Relaxed point defects in ZrO2 (Pca21)

Each is one defect in a periodic cell, named by the atoms that it adds and removes. Nearby atoms may have rearranged, and its site needn't be the most stable one. Unless it was free, the lattice is the bulk crystal's, which may come from another functional.

Mn in place of one Zr atom (MnO128Zr63, atomic moments summing to 2.9 μB), relaxed in r2SCAN:
192
Lattice="0 10.1458 10.1966 0 10.1458 -10.1966 -10.5737 10.1458 0" pbc="T T T"
O -1.102 10.42 -9.066
O -3.849 15.016 -8.927
O -6.503 15.41 -8.91
O -7.242 18.128 -8.367
O -1.945 13.066 -8.31
Zr -0.16 9.016 -7.72
Zr -2.792 11.341 -7.671
Zr -5.452 14.035 -7.641
Zr -8.096 16.407 -7.637
O -1.412 10.341 -6.424
O -4.077 15.03 -6.369
O -6.727 15.396 -6.359
O -9.344 20.107 -6.399
O -0.703 7.965 -5.845
O -3.351 12.326 -5.825
O -6 13.026 -5.806
O -0.705 13.027 -5.817
O -8.645 17.4 -5.815
O -3.37 17.412 -5.844
O -6.005 18.092 -5.833
O -8.654 22.5 -5.848
Zr -2.47 8.961 -5.126
Zr -5.126 11.32 -5.098
Zr -7.783 14.025 -5.083
Zr -2.488 14.022 -5.098
Zr -10.432 16.414 -5.087
Zr -5.13 16.397 -5.099
Zr -7.775 19.098 -5.106
Zr -10.411 21.47 -5.115
O -1.204 5.237 -3.787
O -3.863 9.944 -3.824
O -6.51 10.334 -3.805
O -1.225 10.325 -3.848
O -9.156 15.019 -3.799
O -3.863 15.026 -3.819
O -6.508 15.39 -3.814
O -1.216 15.378 -3.814
O -9.157 20.099 -3.833
O -3.868 20.087 -3.82
O -6.514 20.471 -3.817
O -9.148 25.173 -3.808
O -1.934 7.93 -3.3
O -4.588 12.33 -3.272
O -1.943 13.012 -3.272
O -9.867 17.403 -3.266
O -4.59 17.401 -3.279
O -7.235 18.087 -3.284
O -1.925 18.054 -3.34
O -9.876 22.472 -3.284
O -7.236 23.168 -3.281
O -7.253 13.022 -3.229
Zr -5.455 8.946 -2.551
Zr -0.178 8.952 -2.566
Zr -2.818 11.321 -2.56
Zr -8.097 16.393 -2.552
Zr -2.806 16.402 -2.559
Zr -8.103 21.471 -2.555
Zr -0.148 3.829 -2.516
Zr -2.79 6.231 -2.534
Zr -8.136 11.316 -2.51
Zr -5.462 14.023 -2.548
Zr -0.168 14.023 -2.549
Zr -5.465 19.1 -2.55
O -1.622 20.283 -1.417
O -4.091 9.956 -1.268
O -6.752 10.305 -1.26
O -1.443 10.313 -1.286
O -4.085 15.017 -1.264
O -6.715 15.403 -1.263
O -1.442 15.388 -1.266
O -9.384 20.094 -1.273
O -4.168 20.12 -1.261
O -6.763 20.468 -1.263
O -9.365 25.183 -1.261
O -1.418 5.144 -1.237
O -9.351 14.996 -1.243
O -0.731 7.912 -0.754
O -3.371 17.417 -0.754
O -8.659 27.597 -0.76
O -3.347 7.246 -0.726
O -6.001 7.95 -0.713
O -3.365 12.335 -0.727
O -6.036 13.005 -0.723
O -0.722 13.019 -0.724
O -8.65 17.393 -0.725
O -6.021 18.086 -0.727
O -0.731 18.058 -0.729
O -8.654 22.489 -0.733
O -3.358 22.465 -0.717
O -6.012 23.173 -0.733
O -0.622 2.668 -0.629
O -8.656 12.29 -0.588
Zr -2.459 3.811 0.037
Zr -5.123 6.241 -0.012
Zr -7.783 8.96 0.008
Zr -2.489 8.951 -0.009
Zr -5.127 11.327 0.002
Zr -2.493 14.032 0
Zr -7.76 14.058 0.027
Zr -10.411 16.392 0.006
Zr -5.122 16.405 -0.012
Zr -7.782 19.095 -0.001
Zr -2.498 19.119 -0.023
Zr -10.417 21.474 -0.008
Zr -5.154 21.478 0.001
Zr -7.778 24.184 -0.001
Zr -10.42 26.551 -0.006
Mn -10.171 11.434 0.194
O -9.136 10.07 1.243
O -1.204 5.263 1.298
O -3.856 9.958 1.278
O -6.488 10.339 1.292
O -1.22 10.328 1.262
O -9.141 15.041 1.305
O -3.851 15.049 1.287
O -6.499 15.408 1.283
O -1.215 15.425 1.293
O -9.147 20.111 1.281
O -3.839 20.125 1.278
O -6.5 20.468 1.285
O -9.145 25.189 1.293
O -4.585 7.256 1.816
O -1.935 7.95 1.81
O -4.578 12.349 1.816
O -9.875 12.354 1.799
O -1.934 13.033 1.826
O -9.857 17.421 1.81
O -4.561 17.426 1.81
O -7.216 18.1 1.833
O -1.925 18.154 1.838
O -9.865 22.487 1.822
O -4.576 22.492 1.825
O -7.217 23.166 1.816
O -9.839 27.605 1.79
O -7.22 13.053 1.853
Zr -2.81 6.252 2.541
Zr -5.437 8.955 2.548
Zr -0.166 8.965 2.538
Zr -2.806 11.333 2.545
Zr -8.092 21.476 2.549
Zr -0.167 3.922 2.573
Zr -8.045 11.347 2.566
Zr -5.433 14.048 2.56
Zr -0.163 14.036 2.555
Zr -8.092 16.419 2.568
Zr -2.795 16.425 2.553
Zr -5.439 19.11 2.551
O -1.438 5.259 3.839
O -4.073 9.966 3.824
O -6.709 10.333 3.836
O -1.426 10.332 3.806
O -4.067 15.043 3.836
O -6.712 15.41 3.835
O -1.434 15.406 3.846
O -9.355 20.099 3.838
O -4.059 20.105 3.822
O -6.708 20.481 3.833
O -9.371 25.186 3.84
O -9.368 15.053 3.851
O -0.715 7.949 4.339
O -3.354 12.34 4.376
O -6.003 13.023 4.371
O -0.711 13.02 4.374
O -8.64 17.416 4.388
O -3.357 17.416 4.367
O -5.992 18.103 4.376
O -8.639 22.482 4.365
Zr -2.478 8.956 5.086
Zr -5.126 11.328 5.103
Zr -7.77 14.044 5.102
Zr -2.474 14.029 5.115
Zr -10.428 16.427 5.13
Zr -5.12 16.408 5.108
Zr -7.766 19.117 5.108
Zr -10.416 21.466 5.091
O -1.213 10.328 6.337
O -3.851 15.031 6.383
O -6.503 15.399 6.379
O -9.144 20.089 6.415
O -4.599 12.339 6.912
O -1.926 13.015 6.948
O -9.872 17.409 6.932
O -4.57 17.393 6.94
O -7.21 18.087 6.913
O -9.852 22.479 6.902
Zr -2.82 11.31 7.646
Zr -5.452 14.032 7.646
Zr -8.106 16.407 7.64
Zr -0.195 8.995 7.687
O -4.075 15.018 8.925
O -6.726 15.408 8.932
O -9.5 20.234 8.985
